Relaxed structures from a DFT study of the reaction SiH2Cl* → SiHCl* + H* (decomposition of an adsorbed fragment; the group's H moves to a surface Si atom that is three or more bonds from its site, and its Si atom bonds to a surface Si atom that is two bonds from its site) at the two atoms of one dimer (Si-SiH2Cl and Si-Cl) on otherwise clean Si(001)-2×1, with one C atom just under the site

They can include metastable forms and reference structures, such as a clean host or a free molecule. Learned potentials proposed many of the starting structures, and made any amorphous part.

A slab (CCl2H34Si112), relaxed in r2SCAN+rVV10 with the first 64 atoms held:
149
Lattice="15.3748 0 0 0 15.3748 0 0 0 25" pbc="T T F"
H 1.922 0.789 6
H 5.766 0.789 6
H 9.609 0.789 6
H 13.453 0.789 6
H 1.922 3.055 6
H 5.766 3.055 6
H 9.609 3.055 6
H 13.453 3.055 6
H 1.922 4.633 6
H 5.766 4.633 6
H 9.609 4.633 6
H 13.453 4.633 6
H 1.922 6.899 6
H 5.766 6.899 6
H 9.609 6.899 6
H 13.453 6.899 6
H 1.922 8.476 6
H 5.766 8.476 6
H 9.609 8.476 6
H 13.453 8.476 6
H 1.922 10.742 6
H 5.766 10.742 6
H 9.609 10.742 6
H 13.453 10.742 6
H 1.922 12.32 6
H 5.766 12.32 6
H 9.609 12.32 6
H 13.453 12.32 6
H 1.922 14.586 6
H 5.766 14.586 6
H 9.609 14.586 6
H 13.453 14.586 6
Si 1.922 1.922 6.968
Si 5.766 1.922 6.968
Si 9.609 1.922 6.968
Si 13.453 1.922 6.968
Si 1.922 5.766 6.968
Si 5.766 5.766 6.968
Si 9.609 5.766 6.968
Si 13.453 5.766 6.968
Si 1.922 9.609 6.968
Si 5.766 9.609 6.968
Si 9.609 9.609 6.968
Si 13.453 9.609 6.968
Si 1.922 13.453 6.968
Si 5.766 13.453 6.968
Si 9.609 13.453 6.968
Si 13.453 13.453 6.968
Si 0 1.922 8.327
Si 3.844 1.922 8.327
Si 7.687 1.922 8.327
Si 11.531 1.922 8.327
Si 0 5.766 8.327
Si 3.844 5.766 8.327
Si 7.687 5.766 8.327
Si 11.531 5.766 8.327
Si 0 9.609 8.327
Si 3.844 9.609 8.327
Si 7.687 9.609 8.327
Si 11.531 9.609 8.327
Si 0 13.453 8.327
Si 3.844 13.453 8.327
Si 7.687 13.453 8.327
Si 11.531 13.453 8.327
Si 7.622 -0.001 9.682
Si 11.536 0.002 9.694
Si 15.295 0.002 9.689
Si 0.002 3.847 9.689
Si 7.68 3.835 9.664
Si 3.929 3.854 9.685
Si 11.598 3.853 9.687
Si 3.884 7.673 9.699
Si 7.631 7.696 9.659
Si 11.555 7.679 9.687
Si 15.327 7.684 9.685
Si 3.891 11.535 9.676
Si 7.663 11.534 9.679
Si 11.579 11.529 9.692
Si 15.339 11.53 9.69
Si 3.849 15.371 9.683
Si 1.981 3.847 10.946
Si 9.627 3.859 10.931
Si 1.911 7.672 10.949
Si 9.569 7.683 10.922
Si 1.937 11.529 10.937
Si 1.879 15.371 10.941
Si 9.566 0.008 10.958
Si 9.616 11.54 10.953
Si 13.494 3.843 11.134
Si 5.832 3.853 11.137
Si 13.437 7.685 11.138
Si 5.779 11.548 11.119
Si 5.729 15.363 11.129
Si 13.408 0.015 11.163
Si 5.79 7.659 11.15
Si 13.461 11.523 11.161
Si 9.61 9.601 12.241
Si 1.916 1.92 12.265
Si 9.584 1.944 12.261
Si 2.032 5.759 12.296
Si 9.507 5.775 12.258
Si 1.912 9.604 12.259
Si 1.904 13.448 12.269
Si 9.59 13.46 12.287
Si 5.744 1.916 12.51
Si 13.465 5.76 12.53
Si 5.728 9.62 12.493
Si 13.421 1.95 12.576
Si 6.108 5.748 12.58
Si 13.428 9.59 12.571
Si 5.755 13.453 12.554
Si 13.432 13.456 12.563
C 7.92 5.741 13.446
Si 7.757 1.946 13.741
Si 11.381 5.668 13.719
Si 7.741 9.477 13.714
Si 0.102 1.831 13.805
Si 3.741 2.021 13.79
Si 11.366 2.107 13.817
Si 3.947 5.656 13.817
Si 0.151 5.865 13.794
Si 0.104 9.49 13.805
Si 11.362 9.634 13.8
Si 3.731 9.718 13.779
Si 3.722 13.338 13.799
Si 11.398 13.372 13.818
Si 0.09 13.558 13.811
Si 7.778 13.571 13.822
Si 8.471 4.139 14.402
Si 10.524 0.057 14.528
Si 1.031 3.849 14.537
Si 2.936 7.652 14.51
Si 0.981 11.526 14.534
Si 2.848 15.372 14.533
Si 8.326 7.306 14.554
Si 8.678 11.494 14.561
Si 10.724 7.6 14.85
Si 8.303 0.099 15.196
Si 3.271 3.846 15.244
Si 10.73 3.96 15.231
Si 0.707 7.672 15.241
Si 10.889 11.498 15.203
Si 0.623 0.008 15.254
Si 3.208 11.521 15.259
Cl 7.165 4.601 16.44
Si 7.237 6.753 16.553
H 5.799 7.107 16.637
Cl 11.123 7.624 16.895
H 7.91 7.032 17.839

A slab (CCl2H34Si112), relaxed in r2SCAN+rVV10 with the first 64 atoms held:
149
Lattice="15.3748 0 0 0 15.3748 0 0 0 25" pbc="T T F"
H 1.922 0.789 6
H 5.766 0.789 6
H 9.609 0.789 6
H 13.453 0.789 6
H 1.922 3.055 6
H 5.766 3.055 6
H 9.609 3.055 6
H 13.453 3.055 6
H 1.922 4.633 6
H 5.766 4.633 6
H 9.609 4.633 6
H 13.453 4.633 6
H 1.922 6.899 6
H 5.766 6.899 6
H 9.609 6.899 6
H 13.453 6.899 6
H 1.922 8.476 6
H 5.766 8.476 6
H 9.609 8.476 6
H 13.453 8.476 6
H 1.922 10.742 6
H 5.766 10.742 6
H 9.609 10.742 6
H 13.453 10.742 6
H 1.922 12.32 6
H 5.766 12.32 6
H 9.609 12.32 6
H 13.453 12.32 6
H 1.922 14.586 6
H 5.766 14.586 6
H 9.609 14.586 6
H 13.453 14.586 6
Si 1.922 1.922 6.968
Si 5.766 1.922 6.968
Si 9.609 1.922 6.968
Si 13.453 1.922 6.968
Si 1.922 5.766 6.968
Si 5.766 5.766 6.968
Si 9.609 5.766 6.968
Si 13.453 5.766 6.968
Si 1.922 9.609 6.968
Si 5.766 9.609 6.968
Si 9.609 9.609 6.968
Si 13.453 9.609 6.968
Si 1.922 13.453 6.968
Si 5.766 13.453 6.968
Si 9.609 13.453 6.968
Si 13.453 13.453 6.968
Si 0 1.922 8.327
Si 3.844 1.922 8.327
Si 7.687 1.922 8.327
Si 11.531 1.922 8.327
Si 0 5.766 8.327
Si 3.844 5.766 8.327
Si 7.687 5.766 8.327
Si 11.531 5.766 8.327
Si 0 9.609 8.327
Si 3.844 9.609 8.327
Si 7.687 9.609 8.327
Si 11.531 9.609 8.327
Si 0 13.453 8.327
Si 3.844 13.453 8.327
Si 7.687 13.453 8.327
Si 11.531 13.453 8.327
Si 7.647 0.003 9.701
Si 11.542 0.002 9.703
Si 15.287 0.008 9.701
Si 0.01 3.838 9.679
Si 7.662 3.83 9.652
Si 3.921 3.854 9.679
Si 11.596 3.853 9.68
Si 3.881 7.68 9.692
Si 7.624 7.702 9.657
Si 11.547 7.681 9.688
Si 15.333 7.687 9.677
Si 3.907 11.528 9.685
Si 7.664 11.531 9.686
Si 11.569 11.525 9.703
Si 15.353 11.536 9.684
Si 3.847 15.366 9.675
Si 1.978 3.846 10.947
Si 9.613 3.843 10.904
Si 1.913 7.677 10.944
Si 9.559 7.707 10.925
Si 1.949 11.532 10.938
Si 1.879 15.368 10.938
Si 9.603 11.527 10.978
Si 9.599 15.364 11.003
Si 13.501 3.82 11.112
Si 5.816 3.86 11.127
Si 5.779 7.687 11.142
Si 13.444 7.706 11.117
Si 5.794 11.522 11.148
Si 13.477 11.554 11.14
Si 5.725 15.331 11.112
Si 13.394 0.022 11.194
Si 9.423 5.769 12.189
Si 1.911 1.916 12.261
Si 9.613 1.964 12.28
Si 2.034 5.763 12.287
Si 1.929 9.606 12.258
Si 9.572 9.586 12.3
Si 1.909 13.45 12.274
Si 9.592 13.439 12.331
Si 5.703 1.893 12.457
Si 13.535 5.747 12.457
Si 6.067 5.782 12.545
Si 13.462 9.627 12.531
Si 13.416 1.977 12.626
Si 5.781 9.595 12.561
Si 5.771 13.435 12.564
Si 13.416 13.46 12.588
C 7.865 5.744 13.391
Si 11.412 5.745 13.507
Si 7.72 1.897 13.647
Si 11.424 9.835 13.749
Si 0.112 1.828 13.818
Si 3.734 2.015 13.783
Si 3.936 5.668 13.811
Si 0.166 5.872 13.792
Si 0.118 9.501 13.791
Si 3.744 9.715 13.785
Si 3.733 13.333 13.799
Si 7.792 13.428 13.832
Si 0.091 13.564 13.814
Si 11.343 2.074 13.931
Si 7.786 9.484 13.866
Si 11.394 13.318 13.87
Si 8.147 4.109 14.361
Si 10.785 7.734 14.447
Si 1.045 3.851 14.529
Si 2.923 7.66 14.517
Si 0.988 11.535 14.535
Si 2.851 15.364 14.532
Si 8.448 7.191 14.608
Si 10.498 15.366 14.571
Si 10.448 4.182 14.966
Si 8.274 0.052 15.064
Si 8.482 11.457 15.064
Si 3.279 3.849 15.232
Si 0.687 7.684 15.249
Si 0.628 0.005 15.272
Si 3.214 11.52 15.258
Si 10.908 11.507 15.359
Cl 7.086 4.348 16.201
Si 9.47 5.875 16.437
H 7.82 11.479 16.403
Cl 11.094 7.403 16.73
H 9.119 5.741 17.872

A slab (CCl2H34Si112), relaxed in r2SCAN+rVV10 with the first 64 atoms held:
149
Lattice="15.3748 0 0 0 15.3748 0 0 0 25" pbc="T T F"
H 1.922 0.789 6
H 5.766 0.789 6
H 9.609 0.789 6
H 13.453 0.789 6
H 1.922 3.055 6
H 5.766 3.055 6
H 9.609 3.055 6
H 13.453 3.055 6
H 1.922 4.633 6
H 5.766 4.633 6
H 9.609 4.633 6
H 13.453 4.633 6
H 1.922 6.899 6
H 5.766 6.899 6
H 9.609 6.899 6
H 13.453 6.899 6
H 1.922 8.476 6
H 5.766 8.476 6
H 9.609 8.476 6
H 13.453 8.476 6
H 1.922 10.742 6
H 5.766 10.742 6
H 9.609 10.742 6
H 13.453 10.742 6
H 1.922 12.32 6
H 5.766 12.32 6
H 9.609 12.32 6
H 13.453 12.32 6
H 1.922 14.586 6
H 5.766 14.586 6
H 9.609 14.586 6
H 13.453 14.586 6
Si 1.922 1.922 6.968
Si 5.766 1.922 6.968
Si 9.609 1.922 6.968
Si 13.453 1.922 6.968
Si 1.922 5.766 6.968
Si 5.766 5.766 6.968
Si 9.609 5.766 6.968
Si 13.453 5.766 6.968
Si 1.922 9.609 6.968
Si 5.766 9.609 6.968
Si 9.609 9.609 6.968
Si 13.453 9.609 6.968
Si 1.922 13.453 6.968
Si 5.766 13.453 6.968
Si 9.609 13.453 6.968
Si 13.453 13.453 6.968
Si 0 1.922 8.327
Si 3.844 1.922 8.327
Si 7.687 1.922 8.327
Si 11.531 1.922 8.327
Si 0 5.766 8.327
Si 3.844 5.766 8.327
Si 7.687 5.766 8.327
Si 11.531 5.766 8.327
Si 0 9.609 8.327
Si 3.844 9.609 8.327
Si 7.687 9.609 8.327
Si 11.531 9.609 8.327
Si 0 13.453 8.327
Si 3.844 13.453 8.327
Si 7.687 13.453 8.327
Si 11.531 13.453 8.327
Si 7.638 0.005 9.694
Si 11.556 0.004 9.697
Si 15.298 0.008 9.695
Si 0.017 3.838 9.68
Si 7.654 3.829 9.657
Si 3.911 3.853 9.684
Si 11.602 3.853 9.682
Si 3.868 7.68 9.695
Si 7.607 7.702 9.656
Si 11.55 7.683 9.693
Si 15.34 7.688 9.679
Si 3.892 11.527 9.69
Si 7.65 11.529 9.688
Si 11.578 11.524 9.702
Si 15.361 11.535 9.684
Si 3.843 15.366 9.665
Si 9.615 3.849 10.9
Si 9.546 7.703 10.913
Si 1.887 15.366 10.935
Si 9.601 0.011 10.974
Si 1.974 3.857 10.965
Si 1.909 7.672 10.963
Si 1.942 11.513 10.961
Si 9.602 11.527 10.964
Si 13.509 3.83 11.111
Si 5.808 3.866 11.135
Si 5.767 7.675 11.146
Si 13.45 7.701 11.121
Si 13.483 11.547 11.14
Si 5.719 15.338 11.102
Si 13.407 0.029 11.189
Si 5.784 11.512 11.154
Si 9.425 5.771 12.194
Si 1.913 1.91 12.254
Si 9.613 1.969 12.279
Si 2.059 5.76 12.306
Si 1.939 9.596 12.283
Si 9.575 9.591 12.297
Si 1.902 13.451 12.265
Si 9.596 13.453 12.293
Si 5.686 1.889 12.456
Si 13.569 5.749 12.469
Si 13.507 9.623 12.539
Si 5.731 13.441 12.545
Si 13.448 1.982 12.619
Si 6.031 5.779 12.57
Si 5.714 9.584 12.569
Si 13.457 13.462 12.574
C 7.859 5.735 13.396
Si 11.432 5.741 13.498
Si 7.712 1.88 13.638
Si 11.445 9.767 13.734
Si 0.136 1.838 13.821
Si 3.725 2.018 13.789
Si 3.895 5.746 13.822
Si 0.192 5.9 13.818
Si 0.138 9.473 13.83
Si 3.695 9.632 13.822
Si 3.709 13.335 13.804
Si 11.411 13.372 13.817
Si 7.762 13.518 13.797
Si 0.113 13.559 13.823
Si 11.37 2.085 13.916
Si 7.727 9.391 13.856
Si 8.168 4.089 14.331
Si 1.065 3.874 14.521
Si 10.803 7.689 14.52
Si 1 11.513 14.53
Si 2.84 15.369 14.537
Si 10.487 0.024 14.556
Si 8.468 7.154 14.617
Si 8.674 11.445 14.571
Si 10.461 4.173 14.943
Si 3.135 7.667 15.009
Si 8.268 0.074 15.129
Si 3.292 3.873 15.197
Si 3.22 11.504 15.229
Si 10.893 11.523 15.228
Si 0.619 0.01 15.28
Si 0.693 7.678 15.317
Cl 7.235 4.339 16.27
H 3.776 7.708 16.361
Si 9.397 5.793 16.463
Cl 11.108 7.375 16.724
H 9.147 5.751 17.925

A slab (CCl2H34Si112), relaxed in r2SCAN+rVV10 with the first 64 atoms held:
149
Lattice="15.3748 0 0 0 15.3748 0 0 0 25" pbc="T T F"
H 1.922 0.789 6
H 5.766 0.789 6
H 9.609 0.789 6
H 13.453 0.789 6
H 1.922 3.055 6
H 5.766 3.055 6
H 9.609 3.055 6
H 13.453 3.055 6
H 1.922 4.633 6
H 5.766 4.633 6
H 9.609 4.633 6
H 13.453 4.633 6
H 1.922 6.899 6
H 5.766 6.899 6
H 9.609 6.899 6
H 13.453 6.899 6
H 1.922 8.476 6
H 5.766 8.476 6
H 9.609 8.476 6
H 13.453 8.476 6
H 1.922 10.742 6
H 5.766 10.742 6
H 9.609 10.742 6
H 13.453 10.742 6
H 1.922 12.32 6
H 5.766 12.32 6
H 9.609 12.32 6
H 13.453 12.32 6
H 1.922 14.586 6
H 5.766 14.586 6
H 9.609 14.586 6
H 13.453 14.586 6
Si 1.922 1.922 6.968
Si 5.766 1.922 6.968
Si 9.609 1.922 6.968
Si 13.453 1.922 6.968
Si 1.922 5.766 6.968
Si 5.766 5.766 6.968
Si 9.609 5.766 6.968
Si 13.453 5.766 6.968
Si 1.922 9.609 6.968
Si 5.766 9.609 6.968
Si 9.609 9.609 6.968
Si 13.453 9.609 6.968
Si 1.922 13.453 6.968
Si 5.766 13.453 6.968
Si 9.609 13.453 6.968
Si 13.453 13.453 6.968
Si 0 1.922 8.327
Si 3.844 1.922 8.327
Si 7.687 1.922 8.327
Si 11.531 1.922 8.327
Si 0 5.766 8.327
Si 3.844 5.766 8.327
Si 7.687 5.766 8.327
Si 11.531 5.766 8.327
Si 0 9.609 8.327
Si 3.844 9.609 8.327
Si 7.687 9.609 8.327
Si 11.531 9.609 8.327
Si 0 13.453 8.327
Si 3.844 13.453 8.327
Si 7.687 13.453 8.327
Si 11.531 13.453 8.327
Si 7.626 0.001 9.687
Si 11.533 0.004 9.699
Si 15.299 0 9.686
Si 0.005 3.846 9.687
Si 7.672 3.833 9.658
Si 3.926 3.852 9.683
Si 11.595 3.852 9.684
Si 3.884 7.677 9.695
Si 7.636 7.697 9.659
Si 11.558 7.684 9.685
Si 15.333 7.687 9.68
Si 3.892 11.533 9.679
Si 7.664 11.533 9.684
Si 11.57 11.525 9.701
Si 15.336 11.529 9.694
Si 3.855 15.373 9.684
Si 1.98 3.847 10.947
Si 9.62 3.859 10.919
Si 1.914 7.673 10.946
Si 9.577 7.686 10.922
Si 1.936 11.528 10.938
Si 1.882 15.37 10.937
Si 9.566 0.014 10.976
Si 9.608 11.524 10.974
Si 13.494 3.842 11.125
Si 5.826 3.853 11.133
Si 5.787 7.67 11.141
Si 13.446 7.698 11.126
Si 5.781 11.542 11.126
Si 5.735 15.369 11.136
Si 13.412 0.004 11.158
Si 13.456 11.52 11.168
Si 9.466 5.771 12.232
Si 1.919 1.916 12.262
Si 9.548 1.963 12.269
Si 2.038 5.761 12.292
Si 1.911 9.603 12.259
Si 9.582 9.583 12.279
Si 1.905 13.449 12.266
Si 9.582 13.457 12.299
Si 5.751 1.922 12.523
Si 6.111 5.759 12.548
Si 13.501 5.77 12.503
Si 5.735 9.615 12.508
Si 13.448 1.942 12.559
Si 13.423 9.587 12.583
Si 5.749 13.453 12.552
Si 13.43 13.452 12.573
C 7.91 5.755 13.376
Si 11.404 5.763 13.641
Si 0.114 1.825 13.809
Si 3.74 2.022 13.788
Si 7.749 2.005 13.79
Si 11.381 2.011 13.774
Si 3.957 5.664 13.802
Si 0.165 5.872 13.793
Si 7.718 9.436 13.783
Si 0.107 9.486 13.807
Si 11.352 9.62 13.817
Si 3.729 9.717 13.777
Si 3.719 13.341 13.798
Si 11.394 13.346 13.834
Si 0.095 13.559 13.81
Si 7.766 13.551 13.828
Si 2.849 0.001 14.54
Si 10.482 0.006 14.543
Si 1.039 3.851 14.532
Si 2.94 7.651 14.512
Si 0.984 11.524 14.533
Si 8.246 4.242 14.621
Si 8.285 7.24 14.633
Si 8.651 11.469 14.577
Si 10.639 3.96 14.907
Si 10.683 7.6 14.868
Si 8.274 0.097 15.182
Si 3.278 3.855 15.23
Si 10.865 11.481 15.216
Si 0.623 0.004 15.266
Si 0.709 7.673 15.253
Si 3.21 11.522 15.255
H 11.026 3.987 16.345
Si 7.435 5.746 16.264
H 5.943 5.777 16.257
Cl 11.194 7.542 16.881
Cl 8.047 5.714 18.219

A slab (CCl2H34Si112), relaxed in r2SCAN+rVV10 with the first 64 atoms held:
149
Lattice="15.3748 0 0 0 15.3748 0 0 0 25" pbc="T T F"
H 1.922 0.789 6
H 5.766 0.789 6
H 9.609 0.789 6
H 13.453 0.789 6
H 1.922 3.055 6
H 5.766 3.055 6
H 9.609 3.055 6
H 13.453 3.055 6
H 1.922 4.633 6
H 5.766 4.633 6
H 9.609 4.633 6
H 13.453 4.633 6
H 1.922 6.899 6
H 5.766 6.899 6
H 9.609 6.899 6
H 13.453 6.899 6
H 1.922 8.476 6
H 5.766 8.476 6
H 9.609 8.476 6
H 13.453 8.476 6
H 1.922 10.742 6
H 5.766 10.742 6
H 9.609 10.742 6
H 13.453 10.742 6
H 1.922 12.32 6
H 5.766 12.32 6
H 9.609 12.32 6
H 13.453 12.32 6
H 1.922 14.586 6
H 5.766 14.586 6
H 9.609 14.586 6
H 13.453 14.586 6
Si 1.922 1.922 6.968
Si 5.766 1.922 6.968
Si 9.609 1.922 6.968
Si 13.453 1.922 6.968
Si 1.922 5.766 6.968
Si 5.766 5.766 6.968
Si 9.609 5.766 6.968
Si 13.453 5.766 6.968
Si 1.922 9.609 6.968
Si 5.766 9.609 6.968
Si 9.609 9.609 6.968
Si 13.453 9.609 6.968
Si 1.922 13.453 6.968
Si 5.766 13.453 6.968
Si 9.609 13.453 6.968
Si 13.453 13.453 6.968
Si 0 1.922 8.327
Si 3.844 1.922 8.327
Si 7.687 1.922 8.327
Si 11.531 1.922 8.327
Si 0 5.766 8.327
Si 3.844 5.766 8.327
Si 7.687 5.766 8.327
Si 11.531 5.766 8.327
Si 0 9.609 8.327
Si 3.844 9.609 8.327
Si 7.687 9.609 8.327
Si 11.531 9.609 8.327
Si 0 13.453 8.327
Si 3.844 13.453 8.327
Si 7.687 13.453 8.327
Si 11.531 13.453 8.327
Si 15.286 0.001 9.691
Si 7.673 3.842 9.679
Si 15.369 3.847 9.694
Si 3.932 3.859 9.698
Si 11.571 3.861 9.711
Si 3.885 7.666 9.691
Si 7.632 7.693 9.656
Si 11.576 7.663 9.671
Si 15.342 7.68 9.677
Si 3.882 11.542 9.662
Si 7.657 11.539 9.666
Si 11.606 11.546 9.665
Si 15.35 11.535 9.683
Si 3.854 15.367 9.692
Si 7.623 15.367 9.697
Si 11.508 15.367 9.718
Si 1.874 0.002 10.937
Si 1.92 7.674 10.947
Si 9.592 7.661 10.884
Si 1.94 11.536 10.936
Si 9.639 11.592 10.883
Si 1.976 3.853 10.951
Si 9.596 3.887 10.991
Si 9.54 15.344 11.025
Si 13.481 3.841 11.144
Si 5.783 7.642 11.138
Si 13.457 7.673 11.118
Si 13.476 11.532 11.143
Si 5.761 11.562 11.092
Si 13.394 0.009 11.171
Si 5.839 3.877 11.172
Si 5.736 15.348 11.154
Si 9.707 9.63 12.057
Si 1.904 1.922 12.264
Si 9.554 1.941 12.293
Si 2.032 5.766 12.3
Si 9.482 5.83 12.343
Si 1.94 9.61 12.251
Si 1.892 13.456 12.266
Si 5.717 9.622 12.415
Si 9.526 13.396 12.366
Si 5.728 1.916 12.516
Si 13.479 5.764 12.537
Si 13.492 9.587 12.518
Si 13.412 1.945 12.591
Si 6.097 5.782 12.648
Si 5.753 13.423 12.587
Si 13.422 13.445 12.569
Si 7.839 9.53 13.368
C 7.88 5.83 13.609
Si 11.397 5.713 13.739
Si 11.419 9.588 13.661
Si 0.097 1.833 13.813
Si 7.713 1.931 13.788
Si 3.723 2.019 13.792
Si 11.345 2.069 13.833
Si 3.931 5.665 13.834
Si 0.16 5.878 13.806
Si 0.134 9.487 13.787
Si 3.757 9.717 13.768
Si 3.706 13.334 13.797
Si 11.383 13.36 13.836
Si 0.082 13.565 13.812
Si 7.74 13.352 13.946
Si 8.538 4.135 14.287
Si 1.03 3.854 14.543
Si 2.942 7.667 14.522
Si 0.984 11.531 14.516
Si 2.841 15.368 14.538
Si 10.483 0.016 14.564
Si 8.336 7.57 14.575
Si 10.728 7.665 14.812
Si 8.344 11.14 15.011
Si 10.739 11.389 14.996
Si 8.276 0.013 15.133
Si 3.266 3.844 15.249
Si 10.7 3.959 15.155
Si 3.202 11.514 15.243
Si 0.616 0.008 15.262
Si 0.708 7.688 15.258
Si 7.74 9.141 16.377
H 11.316 11.34 16.368
Cl 5.69 9.132 16.723
Cl 11.266 7.795 16.823
H 8.346 9.002 17.73
